Relaxed structures from a DFT study of these cases:
- a Si dangling bond (backed by two Ge and one Si) with added S near the interface of HfO2/SiO2 on Si0.75Ge0.25(001) strained to Si
- a Si dangling bond (backed by two Ge and one Si) near the interface of HfO2/SiO2 on Si0.75Ge0.25(001) strained to Si

They can include metastable forms and reference structures, such as a clean host or a free molecule. Learned potentials proposed many of the starting structures, and made any amorphous part.

A periodic cell (Ge22H3Hf33O130SSi100, charge +1), relaxed in r2SCAN:
289
Lattice="10.8885 0 0 0 10.8885 0 1.0626 -0.3853 38.1647" pbc="T T T"
O 2.906 2.703 0.067
Si 4.06 3.855 0.198
O 8.337 8.096 0.163
Si 9.491 9.246 0.177
Si 1.693 1.645 0.287
Si 2.032 7.076 0.268
Si 4.111 9.409 0.284
Si 7.183 6.988 0.405
Si 7.419 1.723 0.471
Si 8.906 3.65 0.575
Si 0.264 8.142 1.476
Ge 2.876 0.034 1.585
Si 8.515 0.037 1.604
Si 5.661 2.792 1.623
Si 3.099 5.521 1.618
Ge 5.604 8.206 1.647
Ge 0.303 2.803 1.762
Ge 8.195 5.442 1.876
Si 4.302 1.39 2.97
Si 9.829 6.822 2.965
Si 1.498 9.544 2.968
Ge 7.033 9.632 2.988
Si 9.68 1.412 3.09
Ge 1.659 4.279 3.08
Si 4.322 6.844 3.111
Si 6.822 4.103 3.214
Si 0.246 0.068 4.401
Si 5.625 0.06 4.392
Ge 2.978 2.759 4.419
Si 2.891 8.235 4.376
Ge 8.422 8.189 4.362
Si 8.31 2.772 4.455
Si 0.204 5.54 4.451
Si 5.6 5.529 4.563
Si 9.742 9.606 5.746
Si 1.58 1.403 5.811
Si 6.974 1.39 5.778
Si 9.735 4.131 5.793
Si 1.563 6.891 5.773
Si 7.043 6.867 5.836
Si 4.279 9.572 5.775
Si 4.257 4.15 5.852
Ge 8.355 0.036 7.156
Si 2.958 0.068 7.17
Si 0.204 2.765 7.173
Ge 5.625 2.754 7.175
Ge 2.884 5.52 7.2
Si 8.407 5.509 7.183
Si 5.652 8.225 7.177
Ge 11.07 8.22 7.157
Si 9.735 1.403 8.544
Si 4.284 1.403 8.592
Si 1.528 4.136 8.572
Ge 7.01 4.155 8.566
Si 4.315 6.853 8.565
Si 9.722 6.855 8.591
Ge 1.572 9.602 8.56
Si 7.002 9.566 8.574
Si 11.035 0.034 9.927
Si 5.682 0.06 9.941
Si 2.943 2.824 9.913
Ge 8.361 2.731 9.971
Si 5.63 5.499 9.961
Si 11.081 5.492 9.955
Ge 2.96 8.206 9.973
Si 8.354 8.216 9.953
Si 1.55 1.427 11.148
Si 9.698 4.151 11.301
Si 1.555 6.834 11.338
Si 6.983 6.859 11.303
Si 4.371 9.593 11.303
Si 6.994 1.371 11.408
Si 4.305 4.141 11.37
Si 9.69 9.572 11.364
Ge 2.954 0.135 12.521
Ge 11.053 2.693 12.558
Ge 8.326 5.502 12.713
Si 2.969 5.559 12.714
Si 11.088 8.205 12.693
Si 8.327 0.001 12.81
Si 5.654 2.756 12.776
Ge 5.679 8.219 12.764
Ge 1.56 4.098 13.902
Si 1.641 9.619 13.881
Si 9.763 1.343 14.072
Si 4.282 1.353 14.092
Si 9.74 6.873 14.094
Si 6.978 4.123 14.176
Si 4.231 6.933 14.195
Ge 7.029 9.549 14.369
Si 2.634 2.522 15.246
Si 0.536 0.192 15.309
Si 8.705 2.985 15.335
Si 10.914 5.234 15.252
Si 3.248 8.786 15.363
Si 5.044 10.438 15.418
Si 5.828 5.774 15.463
Si 8.246 7.852 15.643
O 1.559 1.393 15.744
O 9.811 4.12 15.804
O 7.051 6.772 15.885
H 0.797 5.844 16.354
O 3.062 3.32 16.588
O 8.168 2.199 16.661
O 11.175 10.252 16.705
H 5.28 -0.014 16.824
O 2.453 8.649 16.82
O 5.106 5.422 16.878
O 8.889 8.084 17.135
Si 1.259 9.367 17.684
O 6.459 3.548 18.036
Si 2.585 3.388 18.135
Si 7.846 2.717 18.165
O 1.057 3.977 18.231
O 10.025 5.91 18.158
Si 5.306 4.655 18.282
Si 9.776 7.498 18.374
O 11.206 8.256 18.384
O 2.68 1.907 18.747
O 9.213 3.471 18.651
O 3.818 4.23 18.801
Si 10.492 4.49 18.813
O 1.958 10.271 18.826
O 7.438 1.498 19.119
O 5.952 5.573 19.449
Si 2.061 0.758 19.683
O 8.99 7.729 19.798
O 0.559 1.274 20.044
O 6.661 10.061 20.132
Si 7.524 0.537 20.405
O 10.72 4.732 20.382
O 9.121 0.248 20.585
O 2.924 0.558 21.028
Si 6.384 5.176 20.963
Si 10.383 1.021 21.208
O 7.827 4.516 21.231
Si 9.186 7.979 21.394
Hf 5.994 8.788 21.463
O 5.279 4.141 21.584
O 6.379 6.647 21.67
O 10.359 8.94 21.744
O 7.069 1.199 21.798
O 3.245 5.738 21.816
Hf 9.709 4.449 21.989
O 4.147 8.21 22.047
O 10.023 2.403 22.055
O 9.313 6.567 22.243
O 7.846 8.562 22.218
O 2.846 3.121 22.317
Si 3.883 4.345 22.342
O 1.545 7.68 22.301
O 11.039 0.265 22.486
Si 3.007 7.164 22.525
O 5.385 10.26 22.727
Hf 3.142 1.014 22.94
O 11.287 4.798 23.3
Hf 0.689 9.215 23.278
O 2.58 9.937 23.442
Hf 7.571 6.617 23.494
Hf 6.572 0.83 23.686
O 4.896 1.937 23.737
O 1.585 1.794 23.887
O 3.835 4.577 24.001
O 6.463 4.985 23.975
Hf 10.429 1.519 24.107
O 8.853 4.842 24.105
O 8.402 1.96 24.16
O 3.337 7.182 24.201
O 5.872 7.591 24.205
Hf 1.841 3.808 24.324
Hf 4.432 9.169 24.276
O 11.457 7.805 24.812
Hf 10.424 6.01 24.886
O 8.725 7.429 24.945
O 10.632 10.581 24.885
O 6.215 10.123 25.04
Hf 5.031 5.897 25.139
O 3.71 0.313 25.212
Hf 7.498 3.583 25.166
O 10.991 3.053 25.409
O 1.372 5.456 25.622
O 6.574 1.646 25.699
Hf 4.534 2.175 25.872
O 2.709 2.988 26.051
O 5.582 3.986 26.087
Hf 2.149 7.292 26.16
O 3.709 8.747 26.181
O 6.696 6.242 26.479
O 3.751 5.996 26.665
O 8.601 9.741 26.674
O 9.783 5.964 26.764
Hf 8.292 7.557 26.935
Hf 10.518 10.396 26.935
Hf 6.817 10.614 26.902
O 1.449 0.751 27.006
O 1.271 9.092 27.021
O 7.989 3.724 27.062
Hf 3.015 10.448 27.052
O 9.919 1.427 27.182
Hf 0.929 2.69 27.3
O 4.682 0.865 27.507
O 6.495 8.783 27.704
Hf 6.5 4.883 28.041
O 1.929 6.869 28.224
O 9.964 7.909 28.179
O 7.258 1.1 28.34
O 10.38 3.881 28.363
Hf 8.868 2.461 28.527
O 2.231 3.754 28.475
O 4.894 3.636 28.608
Hf 3.366 5.438 28.642
O 8.015 6.134 28.706
Hf 9.946 5.823 28.897
O 5.213 6.354 29
O 2.76 9.684 29.014
O 10.61 10.302 29.024
Hf 0.824 8.479 29.124
Hf 5.587 1.846 29.345
O 0.906 1.834 29.511
Hf 5.767 8.288 29.529
O 7.286 3.432 29.557
O 5.403 10.445 29.803
O 3.72 1.472 30.051
O 11.056 6.902 30.274
O 9.256 1.836 30.43
Hf 2.343 2.931 30.352
O 2.885 5.079 30.534
O 7.375 8.155 30.524
Hf 10.887 0.453 30.734
Hf 3.601 10.326 30.657
O 9.525 4.612 30.92
O 4.402 8.427 31.029
O 0.911 9.327 31.037
O 5.846 2.456 31.394
Hf 7.915 3.2 31.536
O 1.938 0.821 31.755
O 1.047 3.645 31.826
Si 10.568 4.458 32.133
Si 7.706 8.369 32.088
O 3.496 3.348 32.217
O 7.07 4.884 32.233
Hf 11.159 7.825 32.274
O 9.874 0.057 32.44
O 2.39 7.171 32.403
O 9.168 7.818 32.368
O 7.449 9.92 32.449
Hf 2.502 5.146 32.603
Si 4.821 2.564 32.66
O 7.805 1.68 32.809
O 11.224 5.775 32.79
O 3.218 9.801 32.833
O 6.507 7.551 32.922
Si 8.396 0.209 33.065
Si 2.744 0.432 33.134
O 4.251 1.089 33.058
O 4.729 5.906 33.103
Hf 4.062 7.914 33.076
Si 6.378 5.897 33.246
O 9.759 3.553 33.257
O 5.414 3.29 34.001
O 11.208 8.66 34.086
O 1.925 0.717 34.462
O 2.436 5.166 34.576
O 8.233 0.008 34.694
O 7.207 5.775 34.66
Si 9.97 3.357 34.898
O 3.424 7.604 34.949
O 11.471 2.762 35.258
O 9.285 7.385 35.412
O 8.77 2.442 35.461
O 3.456 2.509 35.511
Si 5.082 2.763 35.515
O 9.641 4.815 35.524
Si 10.774 8.078 35.509
Si 1.947 1.868 35.606
Si 8.498 5.988 35.627
Si 2.47 6.434 35.571
Si 7.758 1.184 35.684
O 6.153 1.523 35.656
O 11.854 6.948 35.925
O 5.446 3.766 36.764
O 10.791 9.174 36.753
O 1.941 1.068 37.037
O 2.948 5.884 37.032
O 7.864 5.948 37.135
O 8.042 0.704 37.206
H 5.819 9.617 37.252
O 4.043 7.946 37.988
S 11.832 3.836 38.06

A periodic cell (Ge22H3Hf33O130SSi100, charge +2, net moment 1 μB), relaxed in r2SCAN:
289
Lattice="10.8885 0 0 0 10.8885 0 1.0626 -0.3853 38.1647" pbc="T T T"
O 2.848 2.748 0.118
Si 4.035 3.865 0.188
Si 2.033 7.094 0.24
O 8.322 8.133 0.192
Si 9.484 9.272 0.174
Si 1.583 1.745 0.29
Si 4.092 9.463 0.295
Si 7.508 1.817 0.422
Si 7.204 6.982 0.387
Si 9.106 3.684 0.517
Si 0.257 8.14 1.479
Ge 2.818 0.091 1.584
Si 8.52 0.078 1.611
Si 5.685 2.8 1.595
Si 3.066 5.523 1.621
Ge 5.593 8.208 1.637
Ge 0.108 2.775 1.797
Ge 8.236 5.416 1.841
Si 4.302 1.407 2.933
Si 9.815 6.816 2.947
Ge 1.581 4.245 3.001
Si 1.502 9.532 2.965
Ge 7.027 9.642 2.954
Si 4.322 6.826 3.096
Si 9.718 1.315 3.185
Si 6.858 4.094 3.183
Si 5.612 0.063 4.385
Ge 2.943 2.762 4.388
Si 0.191 5.523 4.447
Si 2.899 8.219 4.375
Ge 8.409 8.188 4.36
Si 0.249 -0.022 4.469
Si 8.321 2.738 4.459
Si 5.611 5.502 4.543
Si 1.581 1.385 5.802
Si 6.965 1.379 5.771
Si 4.245 4.134 5.818
Si 9.726 4.114 5.787
Si 1.56 6.869 5.757
Si 7.033 6.854 5.819
Si 9.736 9.547 5.781
Si 4.277 9.565 5.765
Ge 8.345 0.016 7.168
Si 2.958 0.058 7.176
Si 0.203 2.749 7.173
Ge 5.606 2.737 7.178
Ge 2.883 5.501 7.201
Si 8.399 5.494 7.182
Si 5.65 8.215 7.176
Ge 11.063 8.168 7.19
Si 9.729 1.389 8.534
Ge 1.565 9.585 8.55
Si 4.279 1.385 8.598
Si 1.526 4.117 8.57
Ge 6.996 4.142 8.553
Si 4.311 6.84 8.552
Si 9.711 6.818 8.607
Si 6.995 9.547 8.578
Si 11.026 0.016 9.937
Si 2.937 2.806 9.926
Si 5.678 0.044 9.956
Ge 8.352 2.714 9.983
Si 5.623 5.485 9.974
Si 11.08 5.465 9.972
Ge 2.954 8.191 9.982
Si 8.35 8.196 9.966
Si 1.544 1.406 11.148
Si 9.693 4.131 11.304
Si 1.551 6.821 11.34
Si 6.978 6.843 11.307
Si 4.367 9.571 11.302
Si 6.988 1.355 11.416
Si 4.299 4.125 11.376
Si 9.682 9.556 11.369
Ge 2.943 0.115 12.549
Ge 11.05 2.668 12.586
Si 2.964 5.546 12.725
Ge 8.319 5.481 12.74
Si 11.082 8.189 12.705
Si 8.322 -0.016 12.824
Si 5.65 2.744 12.791
Ge 5.676 8.203 12.787
Ge 1.551 4.092 13.906
Si 1.631 9.597 13.894
Si 4.277 1.34 14.101
Si 9.757 1.321 14.082
Si 9.736 6.856 14.1
Si 6.97 4.106 14.192
Si 4.22 6.923 14.202
Ge 7.023 9.537 14.378
Si 0.531 0.175 15.338
Si 2.623 2.517 15.268
Si 10.914 5.224 15.28
Si 8.701 2.964 15.363
Si 3.239 8.775 15.389
Si 5.044 10.435 15.441
Si 5.818 5.765 15.489
O 1.548 1.385 15.74
Si 8.248 7.838 15.666
O 9.81 4.103 15.798
O 7.05 6.759 15.879
H 0.804 5.835 16.372
O 3.052 3.321 16.594
O 8.168 2.176 16.676
O 11.177 10.232 16.721
H 5.295 -0.022 16.843
O 2.45 8.637 16.836
O 5.083 5.431 16.891
O 8.895 8.075 17.141
Si 1.26 9.354 17.719
O 6.465 3.564 17.993
O 10.02 5.898 18.144
Si 7.838 2.717 18.183
Si 2.579 3.38 18.154
O 1.054 3.973 18.229
Si 5.306 4.654 18.297
Si 9.774 7.481 18.395
O 11.207 8.234 18.392
O 9.215 3.464 18.642
O 2.676 1.89 18.733
O 3.82 4.217 18.806
Si 10.489 4.485 18.828
O 1.962 10.265 18.839
O 7.399 1.513 19.131
O 5.96 5.572 19.448
Si 2.066 0.756 19.703
O 8.982 7.72 19.799
O 0.563 1.275 20.044
O 6.659 10.062 20.129
Si 7.519 0.538 20.412
O 10.722 4.743 20.385
O 9.123 0.267 20.551
O 2.936 0.562 21.033
Si 6.394 5.187 20.972
Si 10.376 1.03 21.206
O 7.836 4.518 21.214
Si 9.19 7.989 21.398
Hf 5.994 8.801 21.481
O 5.285 4.152 21.58
O 6.396 6.662 21.662
O 10.375 8.946 21.711
O 7.08 1.196 21.806
O 3.25 5.745 21.807
O 10.022 2.415 22.044
Hf 9.709 4.456 22.005
O 4.144 8.217 22.015
O 9.316 6.577 22.24
O 7.858 8.58 22.221
O 2.859 3.126 22.311
Si 3.889 4.355 22.341
O 1.546 7.685 22.293
O 11.018 0.269 22.485
Si 3.01 7.173 22.514
O 5.373 10.281 22.731
Hf 3.157 1.023 22.955
O 11.295 4.808 23.294
Hf 0.69 9.221 23.27
O 2.577 9.943 23.437
Hf 7.579 6.64 23.5
Hf 6.577 0.839 23.698
O 4.907 1.958 23.742
O 1.586 1.8 23.876
O 3.838 4.592 23.996
O 6.47 5.004 23.96
Hf 10.431 1.525 24.112
O 8.86 4.855 24.097
O 8.406 1.974 24.155
O 3.345 7.199 24.189
O 5.875 7.614 24.185
Hf 1.846 3.816 24.32
Hf 4.429 9.186 24.281
O 11.465 7.815 24.804
Hf 10.433 6.021 24.885
O 8.739 7.448 24.94
O 10.636 10.587 24.881
O 6.216 10.135 25.042
Hf 5.035 5.914 25.127
O 3.712 0.329 25.198
Hf 7.501 3.598 25.159
O 10.998 3.066 25.402
O 1.382 5.467 25.616
O 6.582 1.658 25.703
Hf 4.543 2.194 25.877
O 2.714 2.999 26.044
O 5.588 4.003 26.07
Hf 2.154 7.305 26.157
O 3.712 8.761 26.18
O 6.705 6.255 26.458
O 3.76 6.012 26.655
O 8.602 9.758 26.67
O 9.791 5.979 26.758
Hf 6.818 -0.261 26.906
Hf 8.299 7.574 26.93
Hf 10.519 10.409 26.934
O 1.451 0.765 26.994
O 1.274 9.105 27.014
Hf 3.013 10.464 27.046
O 7.996 3.74 27.052
O 9.921 1.443 27.173
Hf 0.933 2.704 27.296
O 4.686 0.873 27.499
O 6.502 8.787 27.69
Hf 6.507 4.899 28.027
O 1.937 6.884 28.219
O 9.97 7.926 28.172
O 7.267 1.115 28.339
O 10.387 3.896 28.351
Hf 8.875 2.479 28.52
O 2.238 3.769 28.468
O 4.902 3.641 28.581
Hf 3.372 5.453 28.633
O 8.017 6.155 28.69
Hf 9.949 5.838 28.893
O 5.223 6.361 28.988
O 2.756 9.707 29.005
O 10.614 10.319 29.02
Hf 0.828 8.497 29.118
Hf 5.597 1.867 29.337
O 0.915 1.846 29.499
O 7.29 3.449 29.547
Hf 5.783 8.294 29.515
O 5.415 10.451 29.786
O 3.733 1.486 30.047
Hf 2.351 2.941 30.343
O 11.062 6.92 30.269
O 9.265 1.86 30.425
O 2.909 5.088 30.528
O 7.394 8.171 30.51
Hf 3.615 10.341 30.64
Hf 10.893 0.47 30.73
O 9.524 4.65 30.878
O 4.403 8.432 30.999
O 0.908 9.345 31.032
O 5.845 2.488 31.384
Hf 7.92 3.215 31.53
O 1.942 0.842 31.753
O 1.042 3.671 31.794
Si 10.563 4.486 32.091
Si 7.713 8.384 32.076
O 3.486 3.355 32.225
O 7.085 4.9 32.236
Hf 11.162 7.842 32.265
O 9.873 0.074 32.432
O 2.391 7.185 32.388
O 9.171 7.832 32.375
O 7.448 9.932 32.441
Hf 2.496 5.161 32.586
Si 4.822 2.58 32.651
O 7.791 1.688 32.795
O 11.22 5.788 32.778
O 3.235 9.814 32.803
O 6.503 7.568 32.898
Hf 4.077 7.927 33.038
Si 8.394 0.221 33.053
Si 2.758 0.441 33.122
O 4.264 1.103 33.053
O 4.733 5.916 33.09
O 9.732 3.565 33.19
Si 6.38 5.916 33.234
O 5.419 3.301 33.997
O 11.223 8.678 34.083
O 1.956 0.702 34.467
O 2.444 5.203 34.563
O 8.233 0.023 34.686
O 7.202 5.821 34.657
Si 9.958 3.372 34.831
O 3.45 7.65 34.923
O 11.458 2.755 35.144
O 8.755 2.476 35.416
O 9.648 4.841 35.437
O 9.308 7.407 35.428
O 3.452 2.518 35.508
Si 5.077 2.767 35.502
Si 2.504 6.477 35.541
Si 10.797 8.101 35.506
Si 1.931 1.896 35.567
Si 8.514 6.008 35.595
Si 7.766 1.208 35.667
O 6.155 1.534 35.669
O 1.01 6.997 35.942
O 5.426 3.764 36.766
O 10.796 9.196 36.76
O 1.874 1.149 37.029
O 3.036 5.935 36.992
O 7.904 5.941 37.12
O 8.09 0.748 37.194
H 5.809 9.665 37.266
S 11.817 4.122 37.751
O 4.026 7.994 38.028

A periodic cell (Ge22H3Hf33O130SSi100, charge +3), relaxed in r2SCAN:
289
Lattice="10.8885 0 0 0 10.8885 0 1.0626 -0.3853 38.1647" pbc="T T T"
O 2.902 2.725 0.101
Si 9.495 9.262 0.147
Si 4.059 3.873 0.171
Si 2.036 7.085 0.235
O 8.333 8.124 0.189
Si 4.114 9.428 0.25
Si 1.694 1.656 0.27
Si 7.415 1.734 0.437
Si 7.173 7.017 0.379
Si 8.879 3.689 0.504
Si 0.269 8.154 1.459
Ge 2.881 0.044 1.569
Si 8.526 0.061 1.588
Si 5.663 2.805 1.607
Si 3.104 5.538 1.607
Ge 5.6 8.232 1.633
Ge 0.302 2.806 1.756
Ge 8.185 5.46 1.846
Si 4.307 1.4 2.943
Si 9.832 6.825 2.928
Si 1.503 9.554 2.946
Ge 7.039 9.651 2.959
Si 9.688 1.429 3.073
Ge 1.667 4.288 3.055
Si 4.328 6.86 3.089
Si 6.829 4.112 3.189
Ge 8.425 8.196 4.342
Si 0.247 0.077 4.384
Si 5.631 0.074 4.382
Ge 2.984 2.767 4.407
Si 8.319 2.787 4.442
Si 0.206 5.547 4.435
Si 2.897 8.248 4.363
Si 5.607 5.54 4.545
Si 1.566 6.901 5.749
Si 9.746 9.613 5.719
Si 1.581 1.414 5.791
Si 6.98 1.404 5.758
Si 9.738 4.144 5.777
Si 4.264 4.161 5.829
Si 7.045 6.879 5.812
Si 4.283 9.586 5.756
Ge 8.357 0.041 7.149
Ge 11.069 8.229 7.149
Si 2.961 0.081 7.159
Si 0.207 2.776 7.164
Ge 5.631 2.764 7.174
Ge 2.885 5.527 7.192
Si 8.41 5.521 7.172
Si 5.656 8.238 7.166
Si 9.735 1.412 8.522
Si 4.32 6.862 8.541
Ge 1.573 9.614 8.538
Si 4.285 1.413 8.579
Si 1.529 4.144 8.56
Ge 7.014 4.17 8.551
Si 9.722 6.866 8.575
Si 7.002 9.574 8.561
Si 11.031 0.041 9.931
Si 5.683 0.07 9.941
Si 2.943 2.832 9.914
Si 11.085 5.505 9.95
Ge 8.363 2.734 9.982
Si 5.63 5.509 9.97
Ge 2.959 8.214 9.972
Si 8.356 8.223 9.951
Si 1.551 1.431 11.136
Si 9.701 4.166 11.286
Si 1.555 6.846 11.329
Si 6.986 6.87 11.296
Si 4.374 9.593 11.287
Si 6.991 1.377 11.406
Si 4.303 4.147 11.367
Si 9.686 9.579 11.358
Ge 2.946 0.136 12.548
Ge 11.059 2.697 12.584
Ge 8.324 5.504 12.742
Si 2.967 5.569 12.718
Si 11.084 8.209 12.698
Si 8.324 0.004 12.815
Si 5.653 2.767 12.786
Ge 5.683 8.227 12.787
Ge 1.554 4.122 13.902
Si 1.635 9.613 13.883
Si 9.76 1.343 14.066
Si 4.282 1.362 14.094
Si 9.743 6.877 14.097
Si 6.974 4.125 14.185
Si 4.221 6.946 14.194
Ge 7.027 9.561 14.374
Si 0.531 0.189 15.337
Si 2.622 2.539 15.271
Si 10.919 5.245 15.292
Si 8.703 2.978 15.369
Si 3.238 8.796 15.391
Si 5.048 10.462 15.444
Si 5.817 5.781 15.495
O 1.544 1.404 15.722
Si 8.253 7.856 15.673
O 9.814 4.118 15.786
O 7.051 6.779 15.859
H 0.81 5.855 16.382
O 3.046 3.339 16.594
O 8.167 2.184 16.67
O 11.177 10.24 16.709
H 5.307 0.007 16.844
O 2.444 8.647 16.826
O 5.086 5.446 16.891
O 8.894 8.086 17.143
Si 1.257 9.363 17.72
O 6.457 3.566 17.974
O 10.019 5.905 18.135
Si 7.83 2.722 18.184
Si 2.573 3.392 18.16
O 1.047 3.984 18.222
Si 5.306 4.659 18.3
Si 9.772 7.486 18.403
O 11.203 8.243 18.386
O 9.208 3.474 18.629
O 2.671 1.899 18.727
O 3.816 4.23 18.801
Si 10.483 4.493 18.831
O 1.964 10.278 18.827
O 7.391 1.517 19.126
O 5.967 5.57 19.446
Si 2.065 0.765 19.704
O 8.976 7.72 19.8
O 0.561 1.278 20.041
O 6.656 10.061 20.122
Si 7.515 0.536 20.409
O 10.714 4.749 20.384
O 9.121 0.27 20.536
O 2.94 0.562 21.027
Si 6.394 5.184 20.975
Si 10.372 1.028 21.203
O 7.834 4.512 21.21
Si 9.184 7.987 21.403
Hf 5.99 8.801 21.479
O 5.282 4.149 21.575
O 6.395 6.659 21.662
O 10.373 8.942 21.703
O 7.08 1.191 21.805
O 3.247 5.738 21.805
O 10.017 2.413 22.039
Hf 9.704 4.453 22.011
O 4.144 8.21 22.016
O 9.309 6.574 22.241
O 7.854 8.581 22.223
O 2.857 3.119 22.309
Si 3.886 4.349 22.341
O 1.545 7.681 22.287
O 11.01 0.264 22.48
Si 3.007 7.167 22.512
O 5.369 10.276 22.729
Hf 3.155 1.018 22.955
O 11.291 4.804 23.293
Hf 0.688 9.214 23.266
O 2.573 9.938 23.431
Hf 7.573 6.635 23.504
Hf 6.574 0.833 23.699
O 4.903 1.95 23.743
O 1.581 1.795 23.872
O 3.835 4.585 23.996
O 6.466 4.997 23.964
Hf 10.426 1.518 24.11
O 8.856 4.846 24.094
O 8.402 1.969 24.154
O 3.339 7.191 24.188
O 5.87 7.606 24.191
Hf 1.842 3.81 24.32
Hf 4.424 9.178 24.28
O 11.46 7.805 24.799
Hf 10.428 6.012 24.887
O 8.734 7.437 24.946
O 10.634 10.58 24.878
O 6.211 10.127 25.04
Hf 5.03 5.905 25.13
O 3.706 0.32 25.198
Hf 7.497 3.589 25.162
O 10.992 3.059 25.401
O 1.376 5.457 25.618
O 6.578 1.649 25.703
Hf 4.538 2.185 25.877
O 2.708 2.99 26.043
O 5.582 3.994 26.075
Hf 2.148 7.296 26.153
O 3.708 8.752 26.178
O 6.699 6.244 26.466
O 3.753 6.003 26.657
O 8.599 9.744 26.67
O 9.785 5.962 26.761
Hf 8.291 7.562 26.935
Hf 10.515 10.399 26.928
Hf 6.814 10.611 26.904
O 1.446 0.756 27.001
O 1.267 9.093 27.012
Hf 3.01 10.454 27.045
O 7.988 3.726 27.057
O 9.916 1.432 27.17
Hf 0.925 2.694 27.292
O 4.679 0.863 27.501
O 6.5 8.775 27.699
Hf 6.498 4.886 28.032
O 1.924 6.868 28.216
O 9.963 7.908 28.176
O 7.257 1.097 28.34
O 10.377 3.88 28.364
Hf 8.865 2.46 28.518
O 2.23 3.752 28.47
O 4.893 3.628 28.59
Hf 3.361 5.439 28.63
O 8.013 6.133 28.702
Hf 9.945 5.823 28.889
O 5.209 6.349 28.995
O 2.756 9.681 29.001
O 10.608 10.302 29.018
Hf 0.824 8.481 29.112
Hf 5.585 1.844 29.334
O 0.903 1.835 29.51
Hf 5.77 8.282 29.522
O 7.282 3.432 29.55
O 5.396 10.433 29.788
O 3.721 1.468 30.053
Hf 2.342 2.928 30.344
O 11.052 6.905 30.273
O 9.248 1.833 30.427
O 2.881 5.082 30.528
O 7.378 8.155 30.521
Hf 3.596 10.32 30.642
Hf 10.884 0.453 30.724
O 9.523 4.605 30.931
O 4.402 8.422 31.026
O 0.92 9.329 31.027
O 5.852 2.442 31.39
Hf 7.914 3.197 31.521
O 1.939 0.823 31.754
O 1.051 3.646 31.828
Si 10.572 4.458 32.136
Si 7.707 8.376 32.082
O 3.502 3.352 32.208
O 7.07 4.881 32.227
Hf 11.158 7.823 32.25
O 9.878 0.056 32.437
O 2.392 7.174 32.403
O 9.169 7.83 32.378
O 7.444 9.929 32.443
Si 4.823 2.563 32.646
Hf 2.505 5.149 32.584
O 7.816 1.693 32.828
O 11.227 5.778 32.79
O 3.227 9.804 32.832
O 6.509 7.554 32.92
Si 8.4 0.212 33.053
Si 2.748 0.433 33.125
O 4.25 1.101 33.08
O 4.731 5.907 33.102
Hf 4.068 7.918 33.058
Si 6.379 5.9 33.231
O 9.774 3.561 33.28
O 5.418 3.295 33.99
O 11.228 8.656 34.077
O 1.927 0.717 34.46
O 2.43 5.16 34.573
O 7.216 5.774 34.65
O 8.239 0.002 34.689
Si 9.979 3.36 34.906
O 3.434 7.605 34.953
O 11.48 2.773 35.291
O 9.299 7.383 35.423
O 8.79 2.436 35.492
O 3.464 2.507 35.533
Si 5.087 2.765 35.492
Si 2.476 6.435 35.547
Si 10.789 8.075 35.488
Si 1.953 1.87 35.589
O 9.639 4.807 35.566
Si 8.501 5.99 35.609
Si 7.764 1.182 35.664
O 6.16 1.533 35.665
O 11.869 6.958 35.949
O 10.793 9.184 36.738
O 5.446 3.773 36.754
O 1.938 1.08 37.039
O 2.956 5.877 37.024
O 7.851 5.973 37.125
O 8.032 0.688 37.199
H 5.824 9.636 37.222
O 4.046 7.959 37.984
S 11.84 3.847 38.085
